Relaxed structures: I4/mcm Ba3TiS5(001) on C2/m Ga2O3(100)

1 cell of Ba3TiS5(001) on 4 of Ga2O3(100), with [100] along [021]; the film is strained by +2.0% and −2.5% in the plane and +0.5% along its normal. The learned potential PET-MAD placed the film on the substrate, for up to three pairs of terminations. DFT then relaxed up to 6 Å on each side of the interface, with the rest of the substrate held and the rest of the film rigid, and the same atoms of each slab alone.

The interface (18 Ba, 64 Ga, 96 O, 30 S and 6 Ti atoms), relaxed in r2SCAN+rVV10:
214
Lattice="6.0793 5.807 0 -6.0793 5.807 0 0 0 60.48" pbc="T T F"
O -4.562 7.026 7.636
O -1.522 7.026 7.636
O 1.518 7.026 7.636
O 4.557 7.026 7.636
O -4.56 4.522 7.654
O -1.52 4.522 7.654
O 1.52 4.522 7.654
O 4.559 4.522 7.654
Ga -3.042 5.777 7.913
Ga -0.002 5.777 7.913
Ga 3.038 5.777 7.913
Ga -0.002 11.584 7.913
Ga -1.52 2.866 8.514
Ga 1.519 2.866 8.514
Ga -1.52 8.673 8.514
Ga 1.519 8.673 8.514
O 0 2.854 9.576
O -3.04 8.661 9.576
O 0 8.661 9.576
O 3.039 8.661 9.576
O -3.04 5.8 9.804
O 0 5.8 9.804
O 3.04 5.8 9.804
O 0 11.607 9.804
Ga -4.559 5.769 10.818
Ga -1.52 5.769 10.818
Ga 1.52 5.769 10.818
Ga 4.559 5.769 10.818
Ga -3.042 2.958 11.524
Ga -0.002 2.958 11.524
Ga 3.038 2.958 11.524
Ga -0.002 8.765 11.524
O -1.521 1.573 11.729
O 1.519 1.573 11.729
O -1.522 4.153 11.659
O 1.518 4.153 11.659
O -1.521 7.38 11.729
O 1.519 7.38 11.729
O -1.522 9.96 11.659
O 1.518 9.96 11.659
O 0 2.749 13.548
O -3.04 8.556 13.548
O 0 8.556 13.548
O 3.04 8.556 13.548
O 0 0.141 13.636
O -3.04 5.948 13.636
O 0 5.948 13.636
O 3.04 5.948 13.636
Ga -4.559 7.16 13.716
Ga -1.52 7.16 13.716
Ga 1.52 7.16 13.716
Ga 4.559 7.16 13.716
Ga -3.04 4.341 14.524
Ga 0 4.341 14.524
Ga 3.04 4.341 14.524
Ga 0 10.148 14.524
O -1.52 1.485 15.646
O 1.52 1.485 15.646
O -1.52 4.299 15.562
O 1.52 4.299 15.562
O -1.52 7.292 15.646
O 1.52 7.292 15.646
O -1.52 10.106 15.562
O 1.52 10.106 15.562
Ga 0 1.442 16.685
Ga -3.04 7.249 16.685
Ga 0 7.249 16.685
Ga 3.04 7.249 16.685
Ga -4.559 4.431 17.492
Ga -1.52 4.431 17.492
Ga 1.52 4.431 17.492
Ga 4.559 4.431 17.492
O -3.04 5.643 17.573
O 0 5.643 17.573
O 3.04 5.643 17.573
O 0 11.45 17.573
O -3.04 3.035 17.66
O 0 3.035 17.66
O 3.04 3.035 17.66
O 0 8.842 17.66
O -1.52 4.206 19.489
O 1.52 4.206 19.489
O -1.52 10.013 19.489
O 1.52 10.013 19.489
O -1.52 1.599 19.577
O 1.52 1.599 19.577
O -1.52 7.405 19.577
O 1.52 7.405 19.577
Ga 0 2.811 19.657
Ga -3.04 8.618 19.657
Ga 0 8.618 19.657
Ga 3.04 8.618 19.657
Ga -4.559 5.799 20.465
Ga -1.52 5.799 20.465
Ga 1.52 5.799 20.465
Ga 4.559 5.799 20.465
O -3.04 5.756 21.504
O 0 5.756 21.504
O 3.04 5.756 21.504
O 0 11.563 21.504
O -3.04 2.943 21.587
O 0 2.943 21.587
O 3.04 2.943 21.587
O 0 8.749 21.587
Ga -1.52 2.9 22.626
Ga 1.52 2.9 22.626
Ga -1.52 8.707 22.626
Ga 1.52 8.707 22.626
Ga 0 0.081 23.434
Ga -3.04 5.888 23.434
Ga 0 5.888 23.434
Ga 3.04 5.888 23.434
O -4.559 7.1 23.514
O -1.52 7.1 23.514
O 1.52 7.1 23.514
O 4.559 7.1 23.514
O -4.559 4.492 23.602
O -1.52 4.492 23.602
O 1.52 4.492 23.602
O 4.559 4.492 23.602
O -0.008 5.647 25.41
O -3.037 5.652 25.416
O 3.059 5.675 25.438
O -0.014 11.491 25.444
O -0.012 3.044 25.536
O -3.028 3.059 25.53
O 3.043 3.082 25.48
O -0.007 8.888 25.46
Ga -1.517 4.254 25.603
Ga 1.511 4.258 25.591
Ga -1.517 10.102 25.597
Ga 1.518 10.074 25.593
Ga -3.044 7.27 26.311
Ga -0.009 7.272 26.29
Ga 3.105 7.263 26.425
Ga -0.044 1.452 26.466
O 1.501 7.235 27.314
O -1.519 7.259 27.341
O -4.527 7.236 27.373
O -4.584 4.389 27.515
O 1.511 4.384 27.512
O -1.51 10.159 27.549
O -1.518 4.394 27.553
O 4.554 7.227 27.557
Ga 3.026 4.343 28.538
Ga -3.059 4.378 28.545
Ga 0.008 4.36 28.596
Ga 0.003 10.178 28.603
Ga 1.504 7.208 29.167
Ga -1.515 7.255 29.229
Ga -4.54 7.245 29.262
O 0.125 2.743 29.457
O 2.912 5.903 29.549
O -3.023 5.994 29.52
O -0.019 6.011 29.479
O 2.879 8.575 29.464
O 0.099 0.139 29.565
O -0.004 8.542 29.557
O -2.994 8.553 29.554
Ga -1.456 1.517 29.693
S -1.619 1.689 31.928
Ba 1.918 9.208 31.99
Ba 3.203 4.751 32.055
S 1.461 6.656 33.862
S -0.371 10.277 33.925
S 1.633 3.023 34.073
S -2.772 4.904 34.195
Ti -4.696 4.819 35.335
Ti 1.448 4.879 35.281
Ba -1.575 2 35.448
Ba -1.643 7.732 35.634
S -0.311 4.838 36.721
S 3.219 4.937 36.692
S -4.793 6.566 36.741
S 1.444 8.902 36.761
S -1.626 1.946 38.828
Ba 1.419 2.984 38.831
Ba -2.698 4.854 38.831
Ba 1.406 6.713 38.831
S -1.625 7.752 38.834
Ba -0.554 10.654 38.832
S -4.666 6.604 40.939
S 1.416 8.901 40.941
S -0.382 4.85 40.962
S 3.206 4.848 40.96
Ba -1.626 1.946 42.313
Ti -4.665 4.85 42.317
Ti 1.412 4.85 42.312
Ba -1.626 7.752 42.315
S 1.407 3.094 43.69
S -2.873 4.85 43.67
S 1.421 6.605 43.688
S -0.381 10.652 43.666
S -1.625 1.945 45.8
Ba -0.554 4.847 45.798
Ba 3.381 4.854 45.797
Ba -4.674 6.713 45.797
S -1.626 7.753 45.794
Ba 1.419 8.791 45.797
S 1.403 3.145 47.839
S 1.54 6.641 47.937
S -0.378 10.706 47.868
S -2.934 4.752 47.974
Ba -1.666 7.73 49.003
Ba -1.563 2.026 49.263
Ti -4.752 4.837 49.325
Ti 1.469 4.851 49.293
S -0.382 5.011 50.522
S -4.684 6.72 50.525
S 3.293 4.771 50.663
S 0.881 8.937 50.77
Ba 1.546 6.523 52.511
Ba -0.293 11.231 52.617
S -1.958 1.891 52.902

The strained slab of I4/mcm Ba3TiS5(001) alone (18 Ba, 30 S and 6 Ti atoms), relaxed in r2SCAN+rVV10:
54
Lattice="6.0793 5.807 0 -6.0793 5.807 0 0 0 34.56" pbc="T T F"
S -1.789 1.746 6.646
Ba 1.961 9.114 7.011
Ba 3.242 4.948 7.131
S 1.382 6.69 8.876
S -0.375 10.306 8.892
S 1.64 3.067 9.035
S -2.78 4.904 9.158
Ba -1.543 2.016 10.31
Ti -4.699 4.829 10.312
Ti 1.425 4.894 10.278
Ba -1.658 7.748 10.619
S -0.331 4.829 11.706
S 3.213 4.962 11.658
S -4.797 6.585 11.699
S 1.423 8.919 11.74
S -1.639 1.952 13.807
Ba 1.407 2.99 13.81
Ba -2.71 4.86 13.81
Ba 1.393 6.719 13.81
S -1.638 7.758 13.813
Ba -0.567 10.66 13.811
S -0.394 4.856 15.942
S 3.194 4.854 15.939
S -4.678 6.61 15.918
S 1.404 8.907 15.92
Ba -1.639 1.953 17.292
Ti -4.677 4.856 17.296
Ti 1.4 4.856 17.292
Ba -1.638 7.758 17.295
S -2.885 4.856 18.65
S -0.393 10.659 18.645
S 1.394 3.101 18.669
S 1.408 6.612 18.667
S -1.638 1.951 20.779
Ba -0.567 4.853 20.777
Ba 3.369 4.86 20.776
Ba -4.686 6.719 20.777
S -1.639 7.759 20.773
Ba 1.407 8.797 20.776
S 1.39 3.151 22.818
S -0.391 10.712 22.847
S 1.527 6.647 22.916
S -2.946 4.758 22.953
Ba -1.679 7.736 23.983
Ba -1.576 2.032 24.243
Ti -4.764 4.843 24.304
Ti 1.457 4.858 24.272
S -0.395 5.017 25.501
S -4.696 6.726 25.504
S 3.28 4.777 25.642
S 0.869 8.943 25.749
Ba 1.534 6.53 27.491
Ba -0.306 11.237 27.596
S -1.97 1.897 27.881
